Relaxed point defects in TaAlRbO3F3 (Ima2)

Each is one defect in a periodic cell, named by the atoms that it adds and removes. Nearby atoms may have rearranged, and its site needn't be the most stable one. Unless it was free, the lattice is the bulk crystal's, which may come from another functional.

One interstitial He atom (Al2F6HeO6Rb2Ta2), relaxed in r2SCAN with the lattice free:
19
Lattice="0 0 -7.0662 7.1704 0.0129 0 3.5759 -5.1634 3.5331" pbc="T T T"
Ta 3.585 0.006 -6.963
Ta 0 0 -6.943
O 4.024 -1.345 -5.794
O 6.723 -1.321 -5.76
O 8.958 -4.504 -3.845
F 5.372 -2.035 -3.635
He 3.585 0.006 -3.61
Rb 1.558 -1.608 -3.42
O 6.722 -3.806 -2.261
O 4.024 -3.829 -2.227
Al 5.368 -2.639 -1.881
F 4.085 -1.355 -1.531
F 6.636 -1.326 -1.536
O 1.789 -0.646 -0.311
F 5.374 -3.115 -0.102
Rb 9.188 -3.542 0.113
Al 5.379 -2.511 1.652
F 4.11 -3.824 1.998
F 6.661 -3.796 2.002
